Relaxed structures from a DFT study of AlClI2 adsorbed on Al/Rh-terminated RhAl(110)

They can include metastable forms and reference structures, such as a clean host or a free molecule. Learned potentials proposed many of the starting structures, and made any amorphous part.

A slab (Al33ClI2Rh32), relaxed in rev-vdW-DF2 with the first 32 atoms held:
68
Lattice="10.3569 0 0 -3.4523 9.7646 0 0 0 25" pbc="T T F"
Rh 0.863 1.221 6
Al 3.452 1.221 6
Rh 6.042 1.221 6
Al 8.631 1.221 6
Al 0 3.662 6
Rh 2.589 3.662 6
Al 5.178 3.662 6
Rh 7.768 3.662 6
Rh -0.863 6.103 6
Al 1.726 6.103 6
Rh 4.315 6.103 6
Al 6.905 6.103 6
Al -1.726 8.544 6
Rh 0.863 8.544 6
Al 3.452 8.544 6
Rh 6.042 8.544 6
Al 0 0 8.114
Rh 2.589 0 8.114
Al 5.178 0 8.114
Rh 7.768 0 8.114
Rh -0.863 2.441 8.114
Al 1.726 2.441 8.114
Rh 4.315 2.441 8.114
Al 6.905 2.441 8.114
Al -1.726 4.882 8.114
Rh 0.863 4.882 8.114
Al 3.452 4.882 8.114
Rh 6.042 4.882 8.114
Rh -2.589 7.324 8.114
Al 0 7.324 8.114
Rh 2.589 7.324 8.114
Al 5.179 7.324 8.114
Rh 0.851 1.233 10.201
Rh 6.044 1.212 10.194
Al 0.005 3.669 10.25
Rh 2.593 3.656 10.189
Al 5.177 3.664 10.245
Rh 7.777 3.66 10.207
Rh -0.863 6.103 10.178
Al 1.723 6.112 10.25
Rh 4.326 6.099 10.195
Al -1.728 8.541 10.242
Rh 0.859 8.545 10.181
Al 3.44 8.526 10.235
Rh 6.021 8.552 10.195
Al 3.454 1.217 10.259
Al 8.649 1.228 10.253
Al 6.9 6.109 10.267
Rh 0.854 4.896 12.249
Rh 7.773 0.011 12.31
Al 6.923 2.407 12.32
Rh -0.855 2.473 12.337
Rh 4.296 2.501 12.297
Rh 5.988 4.871 12.309
Rh -2.579 7.33 12.257
Rh 2.588 7.348 12.259
Rh -0.869 9.754 12.251
Al 5.168 0.011 12.409
Al 1.744 2.429 12.399
Al 3.393 4.939 12.391
Al 8.611 4.922 12.374
Al -3.439 9.732 12.407
Al 0.004 7.331 12.455
Al 5.187 7.339 12.466
Al 7.942 0.562 14.588
I 5.539 3.349 14.65
I -0.656 2.522 15.133
Cl 3.794 9.628 16.462

A slab (Al33ClI2Rh32), relaxed in rev-vdW-DF2 with the first 32 atoms held:
68
Lattice="10.3569 0 0 -3.4523 9.7646 0 0 0 25" pbc="T T F"
Rh 0.863 1.221 6
Al 3.452 1.221 6
Rh 6.042 1.221 6
Al 8.631 1.221 6
Al 0 3.662 6
Rh 2.589 3.662 6
Al 5.178 3.662 6
Rh 7.768 3.662 6
Rh -0.863 6.103 6
Al 1.726 6.103 6
Rh 4.315 6.103 6
Al 6.905 6.103 6
Al -1.726 8.544 6
Rh 0.863 8.544 6
Al 3.452 8.544 6
Rh 6.042 8.544 6
Al 0 0 8.114
Rh 2.589 0 8.114
Al 5.178 0 8.114
Rh 7.768 0 8.114
Rh -0.863 2.441 8.114
Al 1.726 2.441 8.114
Rh 4.315 2.441 8.114
Al 6.905 2.441 8.114
Al -1.726 4.882 8.114
Rh 0.863 4.882 8.114
Al 3.452 4.882 8.114
Rh 6.042 4.882 8.114
Rh -2.589 7.324 8.114
Al 0 7.324 8.114
Rh 2.589 7.324 8.114
Al 5.179 7.324 8.114
Rh 0.833 1.234 10.206
Al 3.454 1.218 10.236
Rh 6.056 1.21 10.179
Al -0.013 3.641 10.242
Rh 2.59 3.661 10.168
Al 5.181 3.66 10.236
Rh 7.786 3.65 10.204
Rh -0.848 6.092 10.177
Al 1.742 6.123 10.242
Rh 4.293 6.126 10.206
Al 6.905 6.108 10.24
Al -1.731 8.542 10.241
Rh 0.88 8.531 10.204
Rh 6.033 8.55 10.19
Al 8.63 1.219 10.278
Al 3.453 8.546 10.277
Rh 4.34 2.424 12.237
Rh 0.881 4.872 12.241
Rh 6.05 4.88 12.23
Rh -2.59 7.324 12.249
Rh -0.858 9.757 12.231
Rh 4.318 9.763 12.279
Al 1.782 2.428 12.4
Rh -0.826 2.458 12.37
Al 6.903 2.454 12.402
Al 3.485 4.835 12.397
Al -1.732 4.924 12.43
Al -0.04 7.314 12.43
Rh 2.588 7.286 12.37
Al 5.196 7.307 12.442
Al -3.431 9.754 12.443
Al 1.713 9.762 12.402
Al 1.202 4.655 14.598
I -1.043 3.072 15.11
I 1.96 7.294 15.114
Cl 2.601 3.663 15.882

A slab (Al33ClI2Rh32), relaxed in rev-vdW-DF2 with the first 32 atoms held:
68
Lattice="10.3569 0 0 -3.4523 9.7646 0 0 0 25" pbc="T T F"
Rh 0.863 1.221 6
Al 3.452 1.221 6
Rh 6.042 1.221 6
Al 8.631 1.221 6
Al 0 3.662 6
Rh 2.589 3.662 6
Al 5.178 3.662 6
Rh 7.768 3.662 6
Rh -0.863 6.103 6
Al 1.726 6.103 6
Rh 4.315 6.103 6
Al 6.905 6.103 6
Al -1.726 8.544 6
Rh 0.863 8.544 6
Al 3.452 8.544 6
Rh 6.042 8.544 6
Al 0 0 8.114
Rh 2.589 0 8.114
Al 5.178 0 8.114
Rh 7.768 0 8.114
Rh -0.863 2.441 8.114
Al 1.726 2.441 8.114
Rh 4.315 2.441 8.114
Al 6.905 2.441 8.114
Al -1.726 4.882 8.114
Rh 0.863 4.882 8.114
Al 3.452 4.882 8.114
Rh 6.042 4.882 8.114
Rh -2.589 7.324 8.114
Al 0 7.324 8.114
Rh 2.589 7.324 8.114
Al 5.179 7.324 8.114
Rh 0.845 1.232 10.204
Al 3.449 1.222 10.236
Rh 6.04 1.222 10.168
Al 8.644 1.242 10.242
Rh 7.797 3.648 10.206
Rh 2.574 3.672 10.179
Al 5.176 3.665 10.236
Rh -0.855 6.097 10.19
Rh 4.298 6.116 10.204
Al 6.909 6.106 10.241
Al -1.727 8.539 10.241
Rh 0.886 8.521 10.206
Al 3.437 8.525 10.242
Rh 6.026 8.555 10.177
Al 0.001 3.663 10.278
Al 1.725 6.101 10.278
Rh 2.58 0.002 12.23
Rh 7.75 0.012 12.241
Rh 4.291 2.458 12.236
Rh 6.036 4.89 12.23
Rh -2.589 7.323 12.249
Rh 0.86 4.884 12.279
Al 5.146 0.048 12.398
Al 1.728 2.428 12.402
Rh 9.458 2.425 12.371
Al 6.849 2.455 12.398
Al 3.465 4.885 12.402
Al 8.61 4.894 12.442
Al -0.018 7.34 12.442
Al 5.219 7.332 12.429
Rh 2.591 7.362 12.371
Al 6.91 9.724 12.43
Al 7.426 0.235 14.598
I 9.665 1.827 15.115
I 3.228 7.36 15.116
Cl 6.023 1.225 15.877

A slab (Al33ClI2Rh32), relaxed in rev-vdW-DF2 with the first 32 atoms held:
68
Lattice="10.3569 0 0 -3.4523 9.7646 0 0 0 25" pbc="T T F"
Rh 0.863 1.221 6
Al 3.452 1.221 6
Rh 6.042 1.221 6
Al 8.631 1.221 6
Al 0 3.662 6
Rh 2.589 3.662 6
Al 5.178 3.662 6
Rh 7.768 3.662 6
Rh -0.863 6.103 6
Al 1.726 6.103 6
Rh 4.315 6.103 6
Al 6.905 6.103 6
Al -1.726 8.544 6
Rh 0.863 8.544 6
Al 3.452 8.544 6
Rh 6.042 8.544 6
Al 0 0 8.114
Rh 2.589 0 8.114
Al 5.178 0 8.114
Rh 7.768 0 8.114
Rh -0.863 2.441 8.114
Al 1.726 2.441 8.114
Rh 4.315 2.441 8.114
Al 6.905 2.441 8.114
Al -1.726 4.882 8.114
Rh 0.863 4.882 8.114
Al 3.452 4.882 8.114
Rh 6.042 4.882 8.114
Rh -2.589 7.324 8.114
Al 0 7.324 8.114
Rh 2.589 7.324 8.114
Al 5.179 7.324 8.114
Rh 0.85 1.23 10.203
Rh 6.023 1.229 10.201
Al 8.63 1.216 10.242
Rh 2.606 3.647 10.206
Rh 7.77 3.659 10.193
Rh -0.858 6.108 10.178
Al 1.733 6.106 10.241
Rh 4.336 6.094 10.183
Al 6.918 6.122 10.228
Rh 0.856 8.549 10.182
Al 3.45 8.526 10.238
Rh 6.049 8.54 10.185
Al 3.447 1.216 10.263
Al 0 3.663 10.26
Al 5.167 3.655 10.257
Al -1.725 8.543 10.255
Rh 0.874 4.898 12.246
Rh 4.316 9.721 12.218
Rh -0.837 2.392 12.296
Rh 6.056 4.884 12.28
Rh 2.584 7.316 12.251
Rh 7.765 7.313 12.263
Rh -0.868 9.759 12.26
Rh 4.324 2.43 12.353
Al 6.913 2.423 12.353
Al 1.724 2.46 12.409
Al -1.714 4.904 12.353
Al 3.461 4.925 12.436
Al 1.733 9.723 12.409
Al 6.912 9.719 12.414
Al 0.009 7.327 12.456
Al 5.163 7.285 12.492
Cl 8.05 2.545 14.605
Al 6.315 4.301 14.596
I 4.324 2.509 15.126
I 6.767 5.618 16.683

A slab (Al33ClI2Rh32), relaxed in rev-vdW-DF2 with the first 32 atoms held:
68
Lattice="10.3569 0 0 -3.4523 9.7646 0 0 0 25" pbc="T T F"
Rh 0.863 1.221 6
Al 3.452 1.221 6
Rh 6.042 1.221 6
Al 8.631 1.221 6
Al 0 3.662 6
Rh 2.589 3.662 6
Al 5.178 3.662 6
Rh 7.768 3.662 6
Rh -0.863 6.103 6
Al 1.726 6.103 6
Rh 4.315 6.103 6
Al 6.905 6.103 6
Al -1.726 8.544 6
Rh 0.863 8.544 6
Al 3.452 8.544 6
Rh 6.042 8.544 6
Al 0 0 8.114
Rh 2.589 0 8.114
Al 5.178 0 8.114
Rh 7.768 0 8.114
Rh -0.863 2.441 8.114
Al 1.726 2.441 8.114
Rh 4.315 2.441 8.114
Al 6.905 2.441 8.114
Al -1.726 4.882 8.114
Rh 0.863 4.882 8.114
Al 3.452 4.882 8.114
Rh 6.042 4.882 8.114
Rh -2.589 7.324 8.114
Al 0 7.324 8.114
Rh 2.589 7.324 8.114
Al 5.179 7.324 8.114
Rh 0.847 1.229 10.183
Al 3.452 1.221 10.23
Rh 6.059 1.206 10.191
Al 0.001 3.663 10.241
Rh 2.56 3.68 10.204
Al 5.18 3.661 10.22
Rh 7.787 3.651 10.191
Rh -0.837 6.078 10.214
Rh 4.289 6.124 10.204
Al 6.904 6.104 10.23
Al -1.725 8.543 10.227
Rh 0.895 8.528 10.214
Al 3.452 8.543 10.241
Rh 6.028 8.556 10.183
Al 8.635 1.218 10.271
Al 1.726 6.103 10.303
Rh 4.339 2.438 12.223
Rh 6.052 4.861 12.223
Rh -2.588 7.331 12.23
Rh -0.87 9.761 12.23
Rh -0.776 2.466 12.287
Rh 4.321 9.675 12.287
Al 5.113 0.056 12.436
Al 1.802 2.395 12.401
Al 6.905 2.441 12.376
Al 3.524 4.832 12.389
Rh 0.892 4.897 12.411
Al 8.556 4.926 12.436
Rh 2.585 7.292 12.41
Al 5.247 7.267 12.401
Al -0.054 7.362 12.401
Al -3.433 9.751 12.422
Al 1.815 6.04 14.343
I -0.579 3.629 14.749
I 3.291 9.104 14.75
Cl 1.902 5.98 16.448
